Relaxed structures from a DFT study of N on O's site in amorphous Ga-Zn oxide (Ga:Zn = 2:1)

They can include metastable forms and reference structures, such as a clean host or a free molecule. Learned potentials proposed many of the starting structures, and made any amorphous part.

A periodic cell (Ga48NO95Zn24, charge -1), relaxed in r2SCAN:
168
Lattice="12.9388 0 0 0 12.9388 0 0 0 12.9388" pbc="T T T"
Zn 0.619 3.008 0.063
O 1.273 8.842 0.116
O 10.123 12.358 0.073
O 7.485 1.182 0.207
Ga 5.439 4.456 0.321
O 3.939 5.539 0.266
O 4.315 8.371 0.257
O 9.203 4.803 0.499
Zn 3.751 12.725 0.48
Ga 9.243 0.924 0.706
O 6.955 9.348 0.866
Ga 5.197 9.872 0.86
O 6.629 5.706 0.974
O 11.769 10.167 1.091
Ga 0.959 7.428 1.247
O 5.203 2.929 1.278
Ga 10.274 6.098 1.293
O 10.457 2.171 1.384
O 1.894 12.452 1.374
Ga 6.231 1.437 1.508
Ga 4.279 7.017 1.474
O 9.762 7.834 1.649
Ga 10.6 11.606 1.684
O 5.008 0.127 1.83
O 0.523 2.569 1.913
Ga 11.955 1.546 2.218
O 2.493 7.226 2.206
Zn 8.233 8.866 2.206
O 12.149 12.624 2.166
O 12.458 7.52 2.326
Ga 11.186 8.88 2.326
O 9.265 0.031 2.469
O 11.005 5.136 2.63
O 4.782 9.907 2.632
O 9.646 10.305 2.634
O 2.932 4.124 2.757
Ga 0.853 11.967 2.838
Zn 6.622 5.544 2.973
O 7.093 1.404 3.201
Zn 4.493 3.239 3.174
Ga 1.23 3.628 3.233
N 4.845 6.478 3.165
O 1.153 10.134 3.212
Zn 3.053 10.05 3.349
Ga 2.813 5.868 3.492
O 8.331 6.135 3.683
Ga 7.855 12.682 3.657
Zn 4.699 12.811 3.737
O 0.962 5.339 3.762
Ga 9.704 4.925 3.917
Zn 9.8 1.627 3.96
O 11.709 1.782 4.043
O 6.039 4.001 4.016
Zn 12.324 6.382 4.035
O 7.529 9.004 4.021
Ga 5.939 9.927 4.121
O 11.448 9.286 4.173
O 6.407 11.708 4.16
O 3.295 11.686 4.354
O 9.064 3.296 4.46
Zn 9.688 10.03 4.544
O 0.815 12.71 4.547
O 4.706 1.675 4.586
Ga 6.523 2.42 4.695
Ga 0.274 9.338 4.698
O 1.352 2.768 4.863
Ga 4.835 7.133 4.924
O 8.873 0.312 5.087
Zn 7.845 7.38 5.075
Ga 0.165 1.351 5.173
O 10.851 5.723 5.189
O 4.714 9.008 5.208
O 3.177 6.307 5.316
O 0.578 7.632 5.296
Ga 2.171 11.795 5.819
O 6.237 6.767 6.06
O 0.903 10.415 6.069
Zn 3.74 1.653 6.246
O 9.059 10.658 6.168
O 7.106 2.272 6.411
Zn 8.862 3.211 6.394
Ga 1.779 6.735 6.439
O 9.219 7.887 6.498
Ga 1.182 3.576 6.565
Ga 9.892 6.166 6.639
O 2.156 0.525 6.729
O 8.394 5.072 6.724
Ga 9.075 12.432 6.681
O 12.754 2.238 6.836
O 0.595 5.293 7.003
O 2.911 3.206 7.095
Zn 4.116 9.254 7.094
O 3.474 11.057 7.124
Ga 6.8 5.676 7.437
Ga 9.175 9.413 7.527
O 10.691 12.721 7.452
O 2.4 8.118 7.578
O 4.916 0.87 7.711
Zn 0.896 9.328 7.651
O 9.815 2.413 7.8
O 7.621 12.626 7.827
Ga 6.699 1.323 7.918
Ga 11.425 1.476 8.001
O 5.712 4.428 8.227
O 10.646 5.624 8.223
O 2.978 5.676 8.274
O 12.673 7.793 8.343
Ga 4.125 12.262 8.332
Ga 3.861 4.122 8.386
Ga 12.459 5.993 8.413
Ga 1.529 0.788 8.469
O 4.844 8.157 8.524
O 10.617 10.018 8.509
O 12.788 0.19 8.614
O 7.697 9.748 8.557
O 7.606 6.642 8.841
Ga 11.654 11.644 8.758
Ga 3.344 7.258 9.063
O 0.142 10.367 9.116
Zn 6.605 8.248 9.234
Ga 7.253 11.406 9.205
O 2.677 12.625 9.432
O 1.503 2.306 9.541
Ga 9.262 6.134 9.535
Ga 11.709 8.86 9.492
O 5.391 11.469 9.45
O 7.277 2.057 9.551
Zn 9.477 3.057 9.583
O 11.427 2.206 9.795
O 4.176 3.154 9.987
Zn 6.152 3.601 10
O 10.255 7.614 9.966
O 12.913 5.321 10.058
Zn 1.701 11.053 10.12
Zn 12.932 3.347 10.234
O 10.946 12.212 10.397
O 3.136 9.77 10.471
O 9.061 4.645 10.56
O 7.902 12.081 10.746
O 2.875 6.891 10.832
Ga 2.814 2.301 10.872
O 6.204 9.188 10.939
Ga 4.805 10.41 10.868
Zn 7.803 1.02 11.145
Ga 11.269 0.894 11.184
O 11.824 9.054 11.334
Zn 9.564 11.323 11.43
O 9.659 1.758 11.726
O 6.46 4.335 11.713
O 2.034 3.714 11.847
Ga 12.428 5.678 11.818
Ga 10.191 8.054 11.778
O 0.747 11.411 11.807
O 8.29 7.139 11.852
Zn 2.813 8.54 11.929
Ga 2.554 5.486 11.996
O 9.173 9.566 12.017
O 2.729 0.911 12.115
O 12.063 3.899 12.127
Ga 7.504 8.803 12.149
O 12.729 1.213 12.336
Ga 7.843 5.419 12.38
O 11.143 6.678 12.622
Ga 12.851 9.963 12.555
O 4.679 11.154 12.581
Ga 1.141 0.02 12.68
Zn 10.281 3.414 12.719
O 0.981 6.044 12.872

A periodic cell (Ga48NO95Zn24, charge -1), relaxed in HSE06:
168
Lattice="12.9388 0 0 0 12.9388 0 0 0 12.9388" pbc="T T T"
Zn 0.615 3.005 0.068
O 1.266 8.822 0.102
O 10.111 12.344 0.091
O 7.492 1.181 0.218
Ga 5.444 4.455 0.312
O 3.942 5.53 0.252
O 4.319 8.364 0.267
O 9.21 4.814 0.478
Zn 3.754 12.723 0.482
Ga 9.243 0.909 0.718
O 6.962 9.345 0.859
Ga 5.206 9.86 0.861
O 6.63 5.695 0.972
O 11.775 10.165 1.091
Ga 0.957 7.414 1.236
O 5.218 2.933 1.271
Ga 10.269 6.108 1.284
O 10.458 2.152 1.394
O 1.889 12.465 1.374
Ga 6.238 1.442 1.513
Ga 4.27 7 1.469
O 9.771 7.839 1.655
Ga 10.608 11.601 1.692
O 5.003 0.151 1.831
O 0.511 2.576 1.921
Ga 11.957 1.538 2.228
O 2.487 7.198 2.187
Zn 8.245 8.886 2.206
O 12.151 12.619 2.174
O 12.465 7.52 2.318
Ga 11.197 8.878 2.322
O 9.258 0.024 2.477
O 10.988 5.146 2.621
O 4.791 9.915 2.629
O 9.666 10.306 2.648
O 2.927 4.116 2.771
Ga 0.86 11.973 2.842
Zn 6.616 5.536 2.975
O 7.085 1.404 3.212
Zn 4.494 3.231 3.162
Ga 1.229 3.628 3.238
N 4.832 6.474 3.162
O 1.168 10.146 3.217
Zn 3.069 10.065 3.364
Ga 2.813 5.862 3.489
O 8.321 6.129 3.691
Ga 7.853 12.69 3.665
Zn 4.709 12.813 3.738
O 0.963 5.336 3.759
Ga 9.702 4.936 3.917
Zn 9.8 1.631 3.974
O 11.71 1.759 4.048
O 6.033 3.99 4.014
Zn 12.329 6.383 4.031
O 7.519 9.001 4.012
Ga 5.942 9.926 4.116
O 11.473 9.283 4.164
O 6.414 11.704 4.155
O 3.3 11.696 4.363
O 9.088 3.306 4.467
O 0.823 12.717 4.547
O 4.699 1.673 4.595
Zn 9.733 10.032 4.559
Ga 6.501 2.414 4.704
Ga 0.292 9.34 4.692
O 1.337 2.776 4.869
Ga 4.829 7.13 4.917
O 8.873 0.309 5.092
Zn 7.835 7.386 5.072
Ga 0.168 1.352 5.175
O 10.844 5.743 5.181
O 4.717 9.003 5.199
O 3.17 6.315 5.309
O 0.586 7.64 5.3
Ga 2.175 11.797 5.823
O 6.228 6.763 6.052
O 0.912 10.415 6.064
O 9.077 10.663 6.168
Zn 3.735 1.651 6.26
O 7.099 2.268 6.412
Zn 8.846 3.225 6.395
Ga 1.779 6.734 6.437
O 9.216 7.898 6.495
Ga 1.178 3.575 6.572
Ga 9.888 6.179 6.629
O 2.154 0.52 6.737
O 8.392 5.087 6.73
Ga 9.069 12.431 6.684
O 12.757 2.233 6.836
O 0.6 5.293 7.011
O 2.905 3.21 7.098
Zn 4.109 9.251 7.086
O 3.482 11.059 7.123
Ga 6.796 5.687 7.435
Ga 9.173 9.419 7.527
O 10.668 12.725 7.478
O 2.392 8.112 7.581
Zn 0.884 9.323 7.644
O 4.914 0.86 7.714
O 9.834 2.436 7.79
O 7.613 12.625 7.821
Ga 6.692 1.319 7.919
Ga 11.421 1.474 7.995
O 5.708 4.442 8.228
O 10.643 5.651 8.211
O 2.982 5.675 8.269
Ga 4.122 12.257 8.337
Ga 3.863 4.126 8.381
Ga 12.454 5.997 8.412
O 12.674 7.793 8.356
Ga 1.522 0.775 8.472
O 4.832 8.159 8.524
O 7.695 9.761 8.55
O 10.617 10.016 8.508
O 12.779 0.185 8.593
O 7.602 6.66 8.831
Ga 11.647 11.646 8.769
Ga 3.342 7.251 9.058
O 0.137 10.368 9.112
Zn 6.594 8.264 9.227
Ga 7.247 11.412 9.201
O 2.669 12.613 9.425
O 1.5 2.289 9.545
Ga 9.254 6.148 9.521
Ga 11.708 8.864 9.492
O 5.389 11.474 9.459
O 7.252 2.045 9.552
Zn 9.513 3.08 9.571
O 11.429 2.197 9.793
O 4.165 3.159 9.981
Zn 6.146 3.598 9.997
O 10.254 7.616 9.964
O 12.887 5.313 10.053
Zn 1.698 11.042 10.13
Zn 12.934 3.341 10.236
O 10.959 12.21 10.413
O 9.052 4.656 10.529
O 3.146 9.781 10.493
O 7.909 12.087 10.732
O 2.877 6.882 10.826
Ga 2.811 2.302 10.869
O 6.208 9.195 10.943
Ga 4.812 10.419 10.88
Zn 7.808 1.023 11.148
Ga 11.271 0.896 11.185
O 11.823 9.055 11.331
Zn 9.557 11.328 11.438
O 9.668 1.747 11.739
O 6.46 4.345 11.707
O 2.03 3.711 11.842
Ga 12.42 5.669 11.815
Ga 10.193 8.053 11.768
O 0.755 11.402 11.821
O 8.287 7.139 11.852
Zn 2.823 8.531 11.929
Ga 2.551 5.482 11.991
O 9.174 9.559 12.005
O 2.732 0.908 12.107
O 12.061 3.895 12.131
Ga 7.509 8.802 12.145
O 12.736 1.206 12.329
Ga 7.838 5.425 12.379
O 11.144 6.681 12.615
Ga 12.852 9.953 12.555
O 4.691 11.148 12.594
Ga 1.146 0.017 12.675
Zn 10.286 3.4 12.746
O 0.976 6.038 12.857
